Relaxed surfaces of CdO5Ni4 (P4/nmm)

Miller indices refer to the conventional cell with roughly a = 3.0 Å, c = 21.8 Å. A slab's termination, or an adsorbate's site, needn't be the most stable one. Unless it was free, the lattice is the bulk crystal's, which may come from another functional.

A (001) slab (4 Cd, 16 Ni and 20 O atoms), relaxed in r2SCAN+U:
40
Lattice="3.0518 0 0 0 6.0978 0 0 0 33.4325" pbc="T T F"
Cd 0.763 0.758 7.208
Cd 0.763 3.807 7.208
O 2.289 2.283 7.347
O 2.289 5.332 7.347
Ni 2.289 2.284 9.527
Ni 2.289 5.333 9.527
O 0.763 0.759 9.56
O 0.763 3.808 9.56
Ni 0.763 0.765 11.592
O 2.289 2.289 11.582
Ni 0.763 3.813 11.592
O 2.289 5.338 11.582
O 0.763 0.77 13.641
Ni 2.289 2.295 13.638
O 0.763 3.819 13.641
Ni 2.289 5.344 13.638
Ni 0.763 0.775 15.691
O 2.289 2.3 15.69
Ni 0.763 3.824 15.691
O 2.289 5.349 15.69
O 0.763 0.78 17.743
Ni 2.289 2.305 17.741
O 0.763 3.829 17.743
Ni 2.289 5.354 17.741
Ni 0.763 0.785 19.794
O 2.289 2.31 19.791
Ni 0.763 3.834 19.794
O 2.289 5.359 19.791
Ni 2.289 2.316 21.841
Ni 2.289 5.365 21.841
O 0.763 0.791 21.851
O 0.763 3.84 21.851
Ni 0.763 0.796 23.905
O 2.289 2.321 23.873
Ni 0.763 3.845 23.905
O 2.289 5.37 23.873
O 0.763 0.797 26.085
O 0.763 3.846 26.085
Cd 2.289 2.322 26.225
Cd 2.289 5.371 26.225

A (210) slab (16 Cd, 64 Ni and 80 O atoms), relaxed in r2SCAN+U:
160
Lattice="6.8188 0 0 0.028 21.6121 0 0 0 24.6195" pbc="T T F"
Cd 0.196 1.835 6.786
O 0.141 19.663 6.777
O 0.171 3.893 7.31
Ni 0.116 5.848 7.438
O 0.115 7.812 7.429
O 0.119 11.835 7.447
O 0.152 15.831 7.437
Ni 0.126 17.808 7.355
Cd 5.034 20.091 7.399
O 5.03 1.666 7.515
Ni 0.101 9.826 7.486
Ni 0.118 13.853 7.496
Ni 5.062 3.687 8.013
O 5.044 5.711 8.086
Ni 5.043 7.759 8.122
O 5.031 9.794 8.124
Ni 5.05 11.839 8.137
O 5.043 13.869 8.145
Ni 5.073 15.893 8.146
O 5.076 17.876 8.117
Cd 3.096 1.349 8.21
O 3.146 20.094 8.274
O 1.053 1.22 8.719
O 3.089 3.669 8.661
Ni 3.097 5.687 8.734
O 3.089 7.733 8.734
Ni 3.139 18.005 8.714
Cd 1.038 20.347 8.705
Ni 3.091 9.792 8.76
O 3.093 11.846 8.751
Ni 3.1 13.903 8.779
O 3.103 15.951 8.763
Ni 1.052 3.621 9.174
O 1.08 18.01 9.226
O 1.05 5.675 9.254
Ni 1.039 7.74 9.28
O 1.058 9.792 9.282
Ni 1.042 11.849 9.288
O 1.065 13.9 9.309
Ni 1.06 15.966 9.283
Cd 5.815 1.158 9.683
O 5.862 20.393 9.733
O 5.828 3.547 9.931
Ni 5.777 5.626 10.019
O 5.785 7.709 10.045
Ni 5.829 18.099 9.986
Ni 5.769 9.782 10.051
O 5.787 11.849 10.067
Ni 5.784 13.924 10.067
O 5.812 15.999 10.076
O 3.731 1.312 10.449
Cd 3.778 20.428 10.436
Ni 3.739 3.482 10.609
O 3.739 5.593 10.673
Ni 3.736 7.69 10.683
O 3.728 9.774 10.699
Ni 3.738 11.855 10.699
O 3.739 13.933 10.722
Ni 3.759 16.024 10.708
O 3.768 18.085 10.693
Cd 1.7 1.173 11.189
O 1.692 3.528 11.234
O 1.741 20.319 11.189
Ni 1.702 5.593 11.305
O 1.7 7.686 11.306
Ni 1.702 9.772 11.324
O 1.705 11.854 11.327
Ni 1.711 13.944 11.337
O 1.721 16.043 11.342
Ni 1.727 18.15 11.292
O 6.474 1.317 11.885
Ni 6.485 3.466 11.926
O 6.488 5.574 11.938
Cd 6.507 20.431 11.921
Ni 6.491 7.675 11.96
O 6.495 9.767 11.964
Ni 6.499 11.853 11.977
O 6.503 13.939 11.987
Ni 6.511 16.039 11.989
O 6.515 18.101 11.98
O 4.414 3.519 12.639
Ni 4.418 5.581 12.631
O 4.426 7.681 12.633
Ni 4.43 9.767 12.643
Cd 4.422 1.189 12.698
O 4.434 11.853 12.655
Ni 4.438 13.945 12.66
O 4.441 16.046 12.681
Ni 4.444 18.154 12.693
O 4.455 20.303 12.735
Ni 2.383 3.47 13.327
O 2.389 5.577 13.277
Ni 2.4 7.676 13.282
O 2.405 9.766 13.292
Ni 2.408 11.848 13.295
O 2.41 13.934 13.313
Ni 2.408 16.027 13.314
O 2.369 1.301 13.43
O 2.418 18.092 13.386
Cd 2.41 20.447 13.431
O 0.342 3.535 13.926
Ni 0.351 5.596 13.912
O 0.371 7.687 13.897
Ni 0.372 9.765 13.921
O 0.382 11.846 13.92
Ni 0.374 13.93 13.936
O 0.371 16.027 13.947
Ni 0.371 18.138 14.01
Cd 0.332 1.192 14.183
O 0.379 20.308 14.17
O 5.117 5.621 14.544
Ni 5.1 3.521 14.633
Ni 5.145 7.696 14.552
O 5.142 9.771 14.553
Ni 5.16 11.838 14.568
O 5.144 13.912 14.575
Ni 5.151 15.994 14.6
O 5.101 18.073 14.689
O 5.067 1.227 14.887
Cd 5.113 20.462 14.937
Ni 3.05 5.654 15.337
O 3.045 7.72 15.311
Ni 3.068 9.771 15.331
O 3.052 11.828 15.337
Ni 3.071 13.88 15.34
O 3.03 3.61 15.394
O 3.06 15.945 15.365
Ni 3.058 17.999 15.445
Ni 1.01 7.717 15.841
Cd 3.072 1.273 15.915
Ni 0.971 3.616 15.906
O 1.007 5.669 15.857
O 1.017 9.774 15.868
Ni 1.019 11.828 15.86
O 1.021 13.887 15.885
Ni 1.013 15.933 15.885
O 3.057 20.4 15.901
O 1.021 17.951 15.958
O 0.964 1.526 16.346
Cd 1.014 20.271 16.409
O 5.853 3.744 16.503
Ni 5.856 5.727 16.474
O 5.886 7.751 16.475
Ni 5.879 9.781 16.482
O 5.898 11.826 16.496
Ni 5.886 13.861 16.498
O 5.885 15.909 16.534
Ni 5.867 17.933 16.606
Ni 3.992 7.767 17.123
Ni 4.009 11.794 17.133
O 5.899 19.954 17.105
Cd 5.895 1.529 17.22
O 3.958 5.79 17.183
O 3.991 9.785 17.172
O 3.995 13.808 17.19
Ni 3.994 15.772 17.182
Ni 3.984 3.812 17.265
O 3.939 17.727 17.31
O 3.969 1.957 17.842
Cd 3.914 19.785 17.834
